Relaxed structures from a DFT study of an O vacancy holding one H in amorphous In-Ga-Zn oxide (In:Ga:Zn = 1:4:1)

They can include metastable forms and reference structures, such as a clean host or a free molecule. Learned potentials proposed many of the starting structures, and made any amorphous part.

A periodic cell (Ga48HIn12O101Zn12, charge +1), relaxed in r2SCAN:
174
Lattice="12.9534 0 0 0 12.9534 0 0 0 12.9534" pbc="T T T"
O 11.63 9.228 0.002
O 3.689 12.051 0.05
O 6.77 0.43 0.114
O 4.687 5.441 0.144
O 1.715 8.991 0.377
Ga 0.254 10.091 0.378
O 8.815 9.091 0.545
O 9.912 6.508 0.739
O 2.656 3.436 0.943
Ga 2.866 5.362 1.106
O 7.33 6.379 1.369
Zn 10.573 8.266 1.359
O 1.302 0.246 1.55
Zn 7.342 9.987 1.495
Ga 9.67 12.463 1.629
In 7.223 1.834 1.698
O 10.246 3.693 1.677
Zn 5.47 6.744 1.728
O 5.823 3.38 1.757
O 9.201 1.277 1.943
In 12.375 4.645 1.942
In 2.883 11.901 1.934
Zn 2.834 8.603 1.999
O 11.394 0.07 2.098
O 12.737 2.625 2.11
O 3.599 6.776 2.136
O 0.616 10.77 2.111
Ga 10.959 2.001 2.403
O 1.372 5.324 2.37
O 8.297 11.501 2.375
In 1.842 2.105 2.46
In 9.21 5.418 2.542
O 3.777 10.199 2.451
O 6.348 8.891 2.797
Ga 12.909 12.407 2.937
O 3.556 0.717 2.978
O 11.215 8.861 3.026
O 1.53 8.089 3.345
O 6.592 0.797 3.443
Zn 6.062 4.401 3.388
O 11.26 5.636 3.393
O 8.917 7.287 3.558
O 7.982 4.109 3.813
Ga 1.857 6.369 3.799
In 0.095 9.439 3.759
Ga 4.935 1.413 3.948
Ga 7.159 7.632 3.864
Zn 4.953 9.835 3.912
Ga 7.669 12.282 3.918
O 5.868 6.288 3.975
O 1.001 0.531 4.056
O 11.228 2.03 4.252
O 1.736 3.113 4.322
O 4.776 3.209 4.28
Ga 10.035 8.506 4.378
O 12.259 11.361 4.402
O 3.228 5.607 4.829
O 6.551 11.126 4.837
Zn 0.142 2.118 4.866
O 9.216 10.008 5.02
O 9.079 12.777 5.003
Zn 2.585 12.852 5.025
Ga 3.221 3.781 5.083
Ga 11.831 6.065 5.055
O 4.046 8.448 5.144
O 3.571 11.112 5.232
O 0.705 6.233 5.339
Ga 4.608 6.72 5.342
Ga 10.229 1.237 5.501
Ga 8.055 3.833 5.637
O 11.153 7.71 5.635
O 4.402 0.827 5.673
O 7.253 8.152 5.661
O 1.018 9.67 5.734
Ga 2.853 9.566 6.034
Ga 7.527 9.94 6.067
Ga 0.11 11.293 6.074
Ga 9.995 11.4 6.099
O 9.299 2.571 6.36
O 11.377 4.87 6.356
O 8.456 5.438 6.428
In 5.176 11.872 6.39
O 6.701 2.836 6.511
O 1.393 12.492 6.59
O 10.858 0.072 6.806
O 12.743 2.073 6.79
O 3.527 3.251 6.839
O 5.378 6.056 6.888
O 11.538 10.607 6.873
Ga 5.071 2.083 6.98
Ga 1.24 6.179 7.133
O 5.923 10.046 7.114
In 7.203 6.868 7.328
O 8.666 10.83 7.329
O 6.419 0.313 7.49
Ga 12.185 3.658 7.529
In 11.677 8.717 7.504
In 8.045 1.546 7.667
O 2.938 6.466 7.682
Ga 0.745 0.763 7.766
O 0.913 4.45 7.752
In 10.039 5.696 7.786
O 2.913 9.42 7.888
O 0.124 7.301 8.087
Ga 2.297 3.361 8.276
O 4.213 12.012 8.276
Ga 4.449 5.495 8.448
O 10.111 7.705 8.355
Ga 11.012 0.141 8.752
O 4.786 1.72 8.814
O 7.261 8.388 8.802
O 12.811 12.482 8.804
O 9.116 0.184 8.906
O 11.047 4.25 8.861
Ga 6.148 9.835 8.896
O 1.586 1.837 8.96
O 5.934 4.282 8.987
Zn 3.282 7.866 9.044
O 8.312 6.063 9.087
Ga 3.29 10.708 9.108
Ga 8.584 11.361 9.106
Ga 5.561 12.931 9.211
O 8.422 3.097 9.338
O 11.47 1.827 9.45
O 3.402 4.216 9.426
O 12.427 9.54 9.602
O 6.809 11.442 9.603
Ga 8.852 7.996 9.723
O 4.7 6.732 9.832
H 7.899 2.435 9.912
Ga 7.454 4.735 9.933
Ga 0.168 7.863 9.885
Ga 4.844 3.131 9.958
Ga 10.262 3.079 10.128
O 4.705 9.687 10.08
O 9.097 9.886 10.149
Ga 12.923 11.236 10.229
O 2.075 11.432 10.248
O 1.903 8.081 10.4
O 10.973 11.942 10.4
Zn 0.287 2.032 10.548
O 12.37 6.497 10.859
O 4.779 12.766 10.898
O 1.236 3.667 11.219
O 9.892 4.442 11.367
O 9.464 7.377 11.372
Ga 2.972 12.614 11.366
O 9.462 1.731 11.519
O 6.64 5.082 11.519
Ga 7.407 1.451 11.555
Ga 5.319 6.491 11.577
Ga 10.66 0.319 11.681
O 2.033 1.179 11.736
Ga 0.56 5.277 11.749
O 4.548 2.959 11.761
O 6.71 7.826 11.807
Ga 5.464 9.232 11.793
O 12.113 1.356 12.043
Ga 10.738 6.03 11.963
In 10.026 10.096 11.956
Ga 2.687 2.885 12.14
Ga 2.422 7.858 12.119
O 0.224 11.459 12.093
O 4.225 8.001 12.36
O 2.011 6.098 12.537
Ga 5.498 12.201 12.545
O 7.521 2.942 12.803
O 6.172 10.523 12.847
O 9.867 12.015 12.825
Zn 0.454 0.325 12.864
Zn 9.492 3.296 12.902
Ga 5.86 3.961 12.919
O 12.14 5.127 12.931
Ga 8.215 7.358 12.939

A periodic cell (Ga48HIn12O101Zn12, charge +1), relaxed in HSE06:
174
Lattice="12.9534 0 0 0 12.9534 0 0 0 12.9534" pbc="T T T"
O 12.156 5.176 0.014
O 11.609 9.245 0.001
O 3.702 12.064 0.039
O 6.774 0.418 0.097
O 4.69 5.435 0.146
O 1.694 8.979 0.365
Ga 0.243 10.088 0.364
O 8.807 9.092 0.547
O 9.907 6.513 0.754
O 2.652 3.436 0.947
Ga 2.856 5.365 1.111
O 7.329 6.391 1.38
Zn 10.574 8.274 1.367
O 1.309 0.243 1.544
Zn 7.344 10 1.504
Ga 9.677 12.481 1.626
In 7.215 1.809 1.671
O 5.852 3.376 1.75
O 10.245 3.698 1.688
Zn 5.461 6.733 1.717
O 9.199 1.291 1.92
In 2.912 11.939 1.92
In 12.378 4.645 1.957
Zn 2.807 8.611 1.996
O 11.389 0.085 2.119
O 12.736 2.634 2.131
O 3.591 6.784 2.12
O 0.583 10.77 2.09
Ga 10.956 2.011 2.417
O 1.37 5.323 2.38
O 8.308 11.521 2.374
In 1.84 2.102 2.454
O 3.73 10.22 2.471
In 9.227 5.424 2.559
O 6.358 8.915 2.822
O 3.574 0.741 2.945
Ga 12.914 12.406 2.927
O 11.228 8.831 3.047
O 1.511 8.081 3.343
O 6.596 0.797 3.428
Zn 6.09 4.392 3.392
O 11.265 5.624 3.406
O 8.914 7.287 3.567
In 0.103 9.452 3.739
O 8 4.139 3.84
Ga 1.843 6.369 3.805
Ga 4.942 1.416 3.938
Ga 7.157 7.636 3.866
Zn 4.936 9.835 3.908
Ga 7.68 12.291 3.921
O 1.023 0.517 4.044
O 5.865 6.294 3.972
O 11.224 2.022 4.263
O 1.752 3.095 4.311
O 4.787 3.208 4.277
Ga 10.036 8.499 4.389
O 12.278 11.357 4.391
O 3.223 5.609 4.825
O 6.572 11.143 4.849
Zn 0.149 2.101 4.857
O 9.227 10.005 5.025
O 9.092 12.77 5.006
Ga 3.228 3.781 5.066
Ga 11.821 6.067 5.067
O 4.045 8.447 5.148
Zn 2.591 12.849 5.052
O 0.694 6.23 5.344
Ga 4.605 6.721 5.335
O 3.592 11.118 5.254
Ga 10.233 1.227 5.511
O 4.419 0.824 5.661
Ga 8.06 3.833 5.654
O 11.13 7.697 5.657
O 7.268 8.153 5.665
O 1.045 9.683 5.706
Ga 2.866 9.573 6.04
Ga 7.54 9.943 6.064
Ga 0.118 11.28 6.062
Ga 10.003 11.393 6.105
O 9.284 2.548 6.362
O 11.361 4.879 6.367
In 5.198 11.874 6.393
O 6.701 2.838 6.522
O 8.444 5.43 6.462
O 1.372 12.5 6.59
O 10.867 0.059 6.808
O 12.735 2.078 6.785
O 3.516 3.237 6.818
O 5.368 6.091 6.899
O 11.552 10.582 6.851
Ga 5.068 2.085 6.97
Ga 1.226 6.178 7.137
O 5.946 10.055 7.114
In 7.199 6.877 7.327
O 8.689 10.811 7.338
O 6.426 0.316 7.487
Ga 12.174 3.662 7.521
In 11.656 8.709 7.515
In 8.036 1.549 7.676
O 0.9 4.449 7.744
O 2.921 6.455 7.686
Ga 0.725 0.766 7.765
In 10.026 5.693 7.8
O 2.929 9.424 7.89
O 0.121 7.312 8.086
Ga 2.288 3.361 8.251
O 4.239 12.002 8.273
O 10.122 7.686 8.386
Ga 4.437 5.501 8.451
Ga 11.008 0.151 8.753
O 4.789 1.718 8.801
O 11.029 4.24 8.849
O 7.27 8.388 8.804
O 12.806 12.487 8.81
O 9.114 0.184 8.885
O 1.573 1.846 8.944
Ga 6.165 9.841 8.893
O 5.912 4.283 8.981
Zn 3.259 7.857 9.042
O 8.297 6.066 9.089
Ga 3.311 10.708 9.11
Ga 8.601 11.357 9.108
Ga 5.575 12.933 9.204
O 8.418 3.116 9.345
O 3.392 4.205 9.403
O 11.465 1.83 9.455
O 12.428 9.535 9.597
O 6.827 11.444 9.596
Ga 8.852 7.99 9.737
O 4.682 6.724 9.84
H 7.9 2.455 9.901
Ga 4.827 3.125 9.945
Ga 7.424 4.742 9.915
Ga 0.157 7.856 9.886
Ga 10.258 3.08 10.134
O 4.728 9.693 10.078
O 9.103 9.884 10.166
Ga 12.91 11.232 10.216
O 2.096 11.438 10.24
O 1.889 8.069 10.404
O 10.96 11.95 10.386
Zn 0.287 2.038 10.549
O 12.368 6.494 10.868
O 4.79 12.764 10.888
O 1.227 3.671 11.241
O 9.943 4.424 11.394
O 9.447 7.353 11.383
Ga 2.986 12.62 11.352
Ga 7.405 1.446 11.539
O 9.459 1.724 11.506
O 6.626 5.071 11.508
Ga 5.312 6.484 11.579
Ga 10.662 0.321 11.669
O 2.047 1.179 11.733
O 4.535 2.969 11.748
Ga 0.555 5.282 11.765
O 6.7 7.815 11.82
Ga 5.464 9.221 11.789
O 12.12 1.338 12.04
Ga 10.738 6.03 11.984
In 10 10.102 11.979
Ga 2.681 2.888 12.146
Ga 2.418 7.852 12.117
O 0.227 11.444 12.07
O 4.217 8.001 12.348
O 2.013 6.095 12.539
Ga 5.506 12.191 12.526
Zn 0.472 0.304 12.844
O 7.513 2.929 12.79
O 6.16 10.515 12.844
O 9.884 12.019 12.828
Zn 9.483 3.285 12.911
Ga 5.856 3.952 12.911
Ga 8.212 7.355 12.95
